Relaxed structures from a DFT study of H2O adsorbed on hydroxylated anatase TiO2(001), with 4.7 terminal OH per nm²

They can include metastable forms and reference structures, such as a clean host or a free molecule. Learned potentials proposed many of the starting structures, and made any amorphous part.

A slab (H14O79Ti36), relaxed in r2SCAN+rVV10 with the first 63 atoms held:
129
Lattice="11.3252 0 0 0 11.3252 0 0 0 29" pbc="T T F"
H 8.209 0.358 5
H 1.219 0.565 5.51
H 5.074 3.08 5.616
O 7.602 0.597 5.709
H 11.316 2.146 5.725
O 0.296 0.587 5.818
O 3.492 0.589 5.821
H 3.692 1.567 5.768
H 7.426 2.144 5.76
O 11.254 3.138 5.788
O 4.137 3.077 5.883
O 7.269 3.125 5.881
O 0.017 5.879 6.621
O 3.733 5.895 6.627
O 7.56 5.909 6.598
O 11.28 9.149 6.622
O 3.805 9.166 6.598
O 7.571 9.197 6.658
Ti 11.31 4.165 7.205
Ti 3.755 10.856 7.22
Ti 7.536 10.867 7.233
Ti 3.772 4.221 7.28
Ti 7.527 4.213 7.252
Ti 11.322 10.812 7.269
Ti -0.001 7.499 7.414
Ti 3.772 7.538 7.405
Ti 7.549 7.511 7.417
O 9.453 11.131 7.65
O 5.666 11.151 7.643
O 1.909 3.917 7.657
O 9.411 4.004 7.693
O 5.644 4.198 7.778
O 5.663 7.532 7.775
O 9.434 7.519 7.785
O 1.884 7.566 7.78
O 1.871 10.9 7.752
O 3.765 3.738 9.233
O 7.541 3.722 9.218
O 11.323 3.737 9.187
O 7.551 11.246 9.197
O 11.315 11.25 9.237
O 3.781 11.277 9.204
O 3.774 7.502 9.328
O 7.546 7.479 9.333
O 11.324 7.494 9.337
Ti 1.874 3.714 9.639
Ti 9.431 3.734 9.633
Ti 5.655 11.305 9.639
Ti 9.438 11.298 9.65
Ti 5.659 3.75 9.663
Ti 1.887 7.501 9.727
Ti 5.658 7.518 9.728
Ti 9.437 7.51 9.728
Ti 1.89 11.271 9.658
O 1.877 1.839 10.058
O 5.665 1.846 10.059
O 9.434 1.844 10.06
O 1.883 5.615 10.093
O 5.657 5.631 10.125
O 9.435 5.617 10.103
O 1.894 9.389 10.119
O 5.66 9.404 10.093
O 9.427 9.398 10.096
O 5.651 11.296 11.627
O 9.427 11.286 11.622
O 1.883 3.721 11.671
O 5.656 3.724 11.692
O 9.429 3.721 11.682
O 1.877 7.513 11.665
O 5.657 7.516 11.695
O 9.436 7.505 11.691
O 1.891 11.293 11.657
Ti 1.88 9.415 12.039
Ti 5.657 9.415 12.03
Ti 9.429 9.407 12.03
Ti 5.662 1.845 12.105
Ti 9.423 1.847 12.083
Ti 1.886 1.863 12.101
Ti 1.878 5.616 12.091
Ti 5.663 5.596 12.124
Ti 9.437 5.59 12.128
O 3.768 9.4 12.43
O 7.543 9.395 12.423
O 11.318 9.396 12.43
O -0.001 1.804 12.52
O 7.544 1.821 12.511
O 3.772 5.614 12.527
O 11.324 5.589 12.541
O 3.764 1.82 12.557
O 7.542 5.614 12.576
O 9.429 1.558 14.019
O 1.893 6.079 13.975
O 1.882 9.414 13.992
O 9.428 9.446 13.979
O 5.656 9.451 13.975
O 5.677 1.614 14.059
O 1.863 1.741 14.103
O 5.624 5.809 14.106
O 9.457 5.839 14.079
Ti 3.77 9.427 14.346
Ti 7.542 9.386 14.346
Ti 11.316 9.411 14.349
Ti 0.001 1.421 14.485
Ti 3.776 1.441 14.533
Ti 7.561 1.372 14.503
Ti 0.015 6.096 14.511
Ti 3.763 6.109 14.477
Ti 7.551 6.041 14.55
O 3.808 7.786 15.126
O 7.534 7.759 15.128
O 11.29 7.793 15.149
O 7.527 11.037 15.144
O 0.011 11.08 15.113
O 3.753 11.081 15.127
O 11.032 2.544 15.928
O 0.322 5.029 15.899
O 3.372 4.974 15.879
O 7.689 2.43 15.977
O 3.866 2.464 16.004
H 3.723 3.457 15.999
H 7.649 4.003 15.995
H 0.104 4.054 15.973
O 7.576 4.999 15.961
H 2.423 4.993 16.112
H 10.125 2.52 16.273
H 7.04 2.228 16.732
H 5.064 2.119 17.222
O 5.877 1.944 17.748
H 5.839 2.539 18.502

A slab (H14O79Ti36), relaxed in r2SCAN+rVV10 with the first 63 atoms held:
129
Lattice="11.3252 0 0 0 11.3252 0 0 0 29" pbc="T T F"
H 8.209 0.358 5
H 1.219 0.565 5.51
H 5.074 3.08 5.616
O 7.602 0.597 5.709
H 11.316 2.146 5.725
O 0.296 0.587 5.818
O 3.492 0.589 5.821
H 3.692 1.567 5.768
H 7.426 2.144 5.76
O 11.254 3.138 5.788
O 4.137 3.077 5.883
O 7.269 3.125 5.881
O 0.017 5.879 6.621
O 3.733 5.895 6.627
O 7.56 5.909 6.598
O 11.28 9.149 6.622
O 3.805 9.166 6.598
O 7.571 9.197 6.658
Ti 11.31 4.165 7.205
Ti 3.755 10.856 7.22
Ti 7.536 10.867 7.233
Ti 3.772 4.221 7.28
Ti 7.527 4.213 7.252
Ti 11.322 10.812 7.269
Ti -0.001 7.499 7.414
Ti 3.772 7.538 7.405
Ti 7.549 7.511 7.417
O 9.453 11.131 7.65
O 5.666 11.151 7.643
O 1.909 3.917 7.657
O 9.411 4.004 7.693
O 5.644 4.198 7.778
O 5.663 7.532 7.775
O 9.434 7.519 7.785
O 1.884 7.566 7.78
O 1.871 10.9 7.752
O 3.765 3.738 9.233
O 7.541 3.722 9.218
O 11.323 3.737 9.187
O 7.551 11.246 9.197
O 11.315 11.25 9.237
O 3.781 11.277 9.204
O 3.774 7.502 9.328
O 7.546 7.479 9.333
O 11.324 7.494 9.337
Ti 1.874 3.714 9.639
Ti 9.431 3.734 9.633
Ti 5.655 11.305 9.639
Ti 9.438 11.298 9.65
Ti 5.659 3.75 9.663
Ti 1.887 7.501 9.727
Ti 5.658 7.518 9.728
Ti 9.437 7.51 9.728
Ti 1.89 11.271 9.658
O 1.877 1.839 10.058
O 5.665 1.846 10.059
O 9.434 1.844 10.06
O 1.883 5.615 10.093
O 5.657 5.631 10.125
O 9.435 5.617 10.103
O 1.894 9.389 10.119
O 5.66 9.404 10.093
O 9.427 9.398 10.096
O 5.651 11.296 11.627
O 9.427 11.286 11.622
O 1.883 3.721 11.671
O 5.656 3.724 11.692
O 9.429 3.72 11.682
O 1.877 7.513 11.665
O 5.658 7.516 11.695
O 9.435 7.505 11.691
O 1.89 11.294 11.657
Ti 1.88 9.415 12.039
Ti 5.657 9.415 12.03
Ti 9.428 9.407 12.03
Ti 5.662 1.845 12.106
Ti 9.423 1.846 12.083
Ti 1.886 1.863 12.101
Ti 1.878 5.616 12.092
Ti 5.663 5.596 12.124
Ti 9.436 5.59 12.128
O 3.768 9.4 12.43
O 7.543 9.396 12.423
O 11.318 9.395 12.43
O -0.001 1.805 12.52
O 7.544 1.821 12.51
O 3.772 5.614 12.528
O 11.323 5.589 12.541
O 3.764 1.82 12.557
O 7.541 5.615 12.577
O 9.429 1.556 14.019
O 1.892 6.08 13.975
O 1.882 9.414 13.992
O 9.427 9.446 13.979
O 5.656 9.45 13.975
O 5.677 1.613 14.058
O 1.863 1.741 14.102
O 5.624 5.808 14.106
O 9.457 5.839 14.079
Ti 3.769 9.427 14.346
Ti 7.542 9.387 14.347
Ti 11.316 9.41 14.349
Ti 0.001 1.42 14.485
Ti 3.776 1.441 14.533
Ti 7.561 1.372 14.503
Ti 0.014 6.096 14.511
Ti 3.763 6.109 14.477
Ti 7.551 6.042 14.552
O 3.808 7.786 15.126
O 7.534 7.76 15.129
O 11.289 7.792 15.149
O 7.526 11.037 15.146
O 0.012 11.079 15.113
O 3.753 11.081 15.127
O 11.033 2.542 15.929
O 0.323 5.028 15.898
O 3.371 4.974 15.879
O 7.689 2.432 15.975
O 3.866 2.466 16.002
H 3.72 3.459 15.996
H 7.654 4.006 15.995
H 0.105 4.053 15.975
O 7.577 5.002 15.964
H 2.422 4.994 16.112
H 10.128 2.517 16.275
H 7.036 2.246 16.731
H 5.066 2.157 17.227
O 5.879 2.008 17.761
H 5.848 2.653 18.473

A slab (H14O79Ti36), relaxed in r2SCAN+rVV10 with the first 63 atoms held:
129
Lattice="11.3252 0 0 0 11.3252 0 0 0 29" pbc="T T F"
H 8.209 0.358 5
H 1.219 0.565 5.51
H 5.074 3.08 5.616
O 7.602 0.597 5.709
H 11.316 2.146 5.725
O 0.296 0.587 5.818
O 3.492 0.589 5.821
H 3.692 1.567 5.768
H 7.426 2.144 5.76
O 11.254 3.138 5.788
O 4.137 3.077 5.883
O 7.269 3.125 5.881
O 0.017 5.879 6.621
O 3.733 5.895 6.627
O 7.56 5.909 6.598
O 11.28 9.149 6.622
O 3.805 9.166 6.598
O 7.571 9.197 6.658
Ti 11.31 4.165 7.205
Ti 3.755 10.856 7.22
Ti 7.536 10.867 7.233
Ti 3.772 4.221 7.28
Ti 7.527 4.213 7.252
Ti 11.322 10.812 7.269
Ti -0.001 7.499 7.414
Ti 3.772 7.538 7.405
Ti 7.549 7.511 7.417
O 9.453 11.131 7.65
O 5.666 11.151 7.643
O 1.909 3.917 7.657
O 9.411 4.004 7.693
O 5.644 4.198 7.778
O 5.663 7.532 7.775
O 9.434 7.519 7.785
O 1.884 7.566 7.78
O 1.871 10.9 7.752
O 3.765 3.738 9.233
O 7.541 3.722 9.218
O 11.323 3.737 9.187
O 7.551 11.246 9.197
O 11.315 11.25 9.237
O 3.781 11.277 9.204
O 3.774 7.502 9.328
O 7.546 7.479 9.333
O 11.324 7.494 9.337
Ti 1.874 3.714 9.639
Ti 9.431 3.734 9.633
Ti 5.655 11.305 9.639
Ti 9.438 11.298 9.65
Ti 5.659 3.75 9.663
Ti 1.887 7.501 9.727
Ti 5.658 7.518 9.728
Ti 9.437 7.51 9.728
Ti 1.89 11.271 9.658
O 1.877 1.839 10.058
O 5.665 1.846 10.059
O 9.434 1.844 10.06
O 1.883 5.615 10.093
O 5.657 5.631 10.125
O 9.435 5.617 10.103
O 1.894 9.389 10.119
O 5.66 9.404 10.093
O 9.427 9.398 10.096
O 5.645 11.284 11.605
O 9.46 11.294 11.644
O 1.9 3.723 11.663
O 5.661 3.72 11.696
O 9.387 3.724 11.664
O 1.879 7.512 11.667
O 5.663 7.521 11.699
O 9.45 7.505 11.695
O 1.87 11.295 11.663
Ti 1.869 9.414 12.046
Ti 5.675 9.409 12.032
Ti 5.642 1.826 12.078
Ti 1.879 1.867 12.097
Ti 9.415 1.868 12.084
Ti 1.882 5.614 12.085
Ti 5.666 5.59 12.121
Ti 9.422 5.594 12.119
Ti 9.48 9.412 12.051
O 3.779 9.411 12.434
O 7.568 9.411 12.43
O 3.755 1.82 12.533
O 7.534 1.785 12.492
O 11.306 1.86 12.512
O 3.778 5.626 12.523
O 11.319 5.55 12.514
O 0.013 9.378 12.482
O 7.531 5.639 12.567
O 5.654 1.447 13.986
O 1.892 6.037 13.971
O 1.891 9.387 13.994
O 9.463 9.408 14.002
O 5.675 9.481 13.989
O 1.871 1.787 14.095
O 9.388 1.809 14.076
O 9.44 5.747 14.071
O 5.624 5.781 14.117
Ti 3.802 9.427 14.339
Ti 7.585 9.4 14.338
Ti 3.772 1.423 14.514
Ti 7.535 1.398 14.465
Ti 11.306 1.532 14.476
Ti 0 5.995 14.478
Ti 3.762 6.098 14.472
Ti 0.041 9.383 14.456
Ti 7.55 6.038 14.56
O 11.231 11.191 14.935
O 11.226 7.676 15.068
O 3.793 7.784 15.13
O 7.544 7.759 15.107
O 7.618 11.065 15.117
O 3.673 11.057 15.163
O 4.051 2.485 15.911
O 7.194 2.5 15.907
O 0.342 4.964 15.892
O 3.373 4.962 15.872
H 3.838 3.462 15.97
O 7.58 5.056 16.017
O 11.228 2.472 16.089
H 0.145 3.994 16.052
H 7.518 4.064 16.061
H 2.414 4.921 16.064
H 6.258 2.488 16.178
O 0.86 9.5 16.544
H 1.483 10.232 16.639
H 10.542 2.253 16.728
H 1.328 8.684 16.762
